Relaxed crystal structures

La4ON2 (R-3m), relaxed in vdW-DF3-opt2:
{"group": "R-3m", "cell": {"a": 3.644, "c": 37.869}, "sites": [["La", "6c", 0, 0, 0.1169], ["La", "6c", 0, 0, 0.2926], ["O", "3a", 0, 0, 0], ["N", "6c", 0, 0, 0.4137]]}

Li4Bi2O (I4/mmm), relaxed in vdW-DF3-opt2:
{"group": "I4/mmm", "cell": {"a": 3.353, "c": 21.547}, "sites": [["O", "2a", 0, 0, 0], ["Li", "8g", 0, 0.5, 0.0526], ["Bi", "4e", 0, 0, 0.3348]]}

K4Bi2O (I4/mmm), relaxed in vdW-DF3-opt2:
{"group": "I4/mmm", "cell": {"a": 4.731, "c": 17.792}, "sites": [["O", "2a", 0, 0, 0], ["K", "8g", 0, 0.5, 0.09], ["Bi", "4e", 0, 0, 0.2582]]}

La2OTe4 (Amm2), relaxed in vdW-DF3-opt2:
{"group": "Amm2", "cell": {"a": 4.411, "b": 4.428, "c": 40.901}, "sites": [["La", "2a", 0, 0, 0.0281], ["La", "2b", 0.5, 0, 0.4755], ["La", "2b", 0.5, 0, 0.6578], ["La", "2a", 0, 0, 0.2615], ["O", "2b", 0.5, 0, 0.0036], ["O", "2a", 0, 0, 0.5036], ["Te", "2b", 0.5, 0, 0.0946], ["Te", "2a", 0, 0, 0.5944], ["Te", "2b", 0.5, 0, 0.9116], ["Te", "2a", 0, 0, 0.4113], ["Te", "2a", 0, 0, 0.1785], ["Te", "2b", 0.5, 0, 0.7381], ["Te", "2b", 0.5, 0, 0.324], ["Te", "2a", 0, 0, 0.8238]]}

Ac2OTe4 (Amm2), relaxed in vdW-DF3-opt2:
{"group": "Amm2", "cell": {"a": 4.507, "b": 4.501, "c": 42.22}, "sites": [["Ac", "2a", 0, 0, 0.0266], ["Ac", "2b", 0.5, 0, 0.4715], ["Ac", "2b", 0.5, 0, 0.6562], ["Ac", "2a", 0, 0, 0.2605], ["O", "2b", 0.5, 0, 0.0007], ["O", "2a", 0, 0, 0.5006], ["Te", "2b", 0.5, 0, 0.0927], ["Te", "2a", 0, 0, 0.5926], ["Te", "2b", 0.5, 0, 0.9075], ["Te", "2a", 0, 0, 0.4073], ["Te", "2a", 0, 0, 0.1773], ["Te", "2b", 0.5, 0, 0.7363], ["Te", "2b", 0.5, 0, 0.3231], ["Te", "2a", 0, 0, 0.8229]]}

Li4Bi2O (Cmmm), relaxed in vdW-DF3-opt2:
{"group": "Cmmm", "cell": {"a": 6.591, "b": 6.667, "c": 54.375}, "sites": [["O", "4i", 0, 0.2513, 0], ["O", "8o", 0.2499, 0, 0.0421], ["O", "8n", 0, 0.2679, 0.084], ["Li", "4k", 0, 0, 0.0222], ["Li", "4l", 0, 0.5, 0.0208], ["Li", "8m", 0.25, 0.25, 0.0206], ["Li", "4k", 0, 0, 0.0685], ["Li", "4l", 0, 0.5, 0.0621], ["Li", "8m", 0.25, 0.25, 0.0616], ["Li", "4l", 0, 0.5, 0.1032], ["Li", "8m", 0.25, 0.25, 0.1031], ["Bi", "8o", 0.2545, 0, 0.1494], ["Bi", "8o", 0.2505, 0, 0.2272], ["Bi", "8o", 0.2502, 0, 0.3052], ["Bi", "8o", 0.2501, 0, 0.383], ["Bi", "8o", 0.25, 0, 0.4612], ["Li", "8n", 0, 0.2492, 0.1869], ["Li", "8n", 0, 0.2501, 0.2659], ["Li", "8n", 0, 0.2502, 0.3441], ["Li", "8n", 0, 0.25, 0.4222], ["Li", "4j", 0, 0.25, 0.5]]}

Na4Bi2O (P2/m), relaxed in vdW-DF3-opt2:
{"group": "P2/m", "cell": {"a": 6.935, "b": 3.585, "c": 38.711, "beta": 92.49}, "sites": [["O", "1a", 0, 0, 0], ["O", "1e", 0.5, 0.5, 0], ["O", "2m", 0.3717, 0, 0.0836], ["O", "2n", 0.8523, 0.5, 0.0879], ["Na", "2m", 0.3242, 0, 0.0197], ["Na", "2n", 0.8572, 0.5, 0.025], ["Na", "2m", 0.0461, 0, 0.072], ["Na", "2n", 0.5209, 0.5, 0.0588], ["Na", "2m", 0.6794, 0, 0.104], ["Na", "2n", 0.3184, 0.5, 0.1184], ["Na", "2n", 0.921, 0.5, 0.1451], ["Bi", "2m", 0.6513, 0, 0.1961], ["Bi", "2m", 0.2023, 0, 0.1969], ["Bi", "2m", 0.7248, 0, 0.3179], ["Bi", "2m", 0.1882, 0, 0.3179], ["Bi", "2m", 0.7213, 0, 0.4393], ["Bi", "2m", 0.2499, 0, 0.4393], ["Na", "2n", 0.9399, 0.5, 0.2539], ["Na", "2n", 0.4433, 0.5, 0.2598], ["Na", "2n", 0.9715, 0.5, 0.3809], ["Na", "2n", 0.4704, 0.5, 0.3763], ["Na", "1f", 0, 0.5, 0.5], ["Na", "1h", 0.5, 0.5, 0.5]]}

Na4Bi2O (P2/m), relaxed in optB88-vdW:
{"group": "P2/m", "cell": {"a": 6.962, "b": 3.603, "c": 38.75, "beta": 92.53}, "sites": [["O", "1a", 0, 0, 0], ["O", "1e", 0.5, 0.5, 0], ["O", "2m", 0.371, 0, 0.0832], ["O", "2n", 0.8517, 0.5, 0.0876], ["Na", "2m", 0.3248, 0, 0.0197], ["Na", "2n", 0.8562, 0.5, 0.0247], ["Na", "2m", 0.045, 0, 0.0714], ["Na", "2n", 0.5208, 0.5, 0.0587], ["Na", "2m", 0.679, 0, 0.1036], ["Na", "2n", 0.316, 0.5, 0.1177], ["Na", "2n", 0.9196, 0.5, 0.1448], ["Bi", "2m", 0.65, 0, 0.1955], ["Bi", "2m", 0.2012, 0, 0.1963], ["Bi", "2m", 0.7254, 0, 0.3175], ["Bi", "2m", 0.1865, 0, 0.3175], ["Bi", "2m", 0.7199, 0, 0.4392], ["Bi", "2m", 0.2508, 0, 0.4391], ["Na", "2n", 0.9391, 0.5, 0.2533], ["Na", "2n", 0.4422, 0.5, 0.2594], ["Na", "2n", 0.9711, 0.5, 0.3808], ["Na", "2n", 0.4701, 0.5, 0.3759], ["Na", "1f", 0, 0.5, 0.5], ["Na", "1h", 0.5, 0.5, 0.5]]}
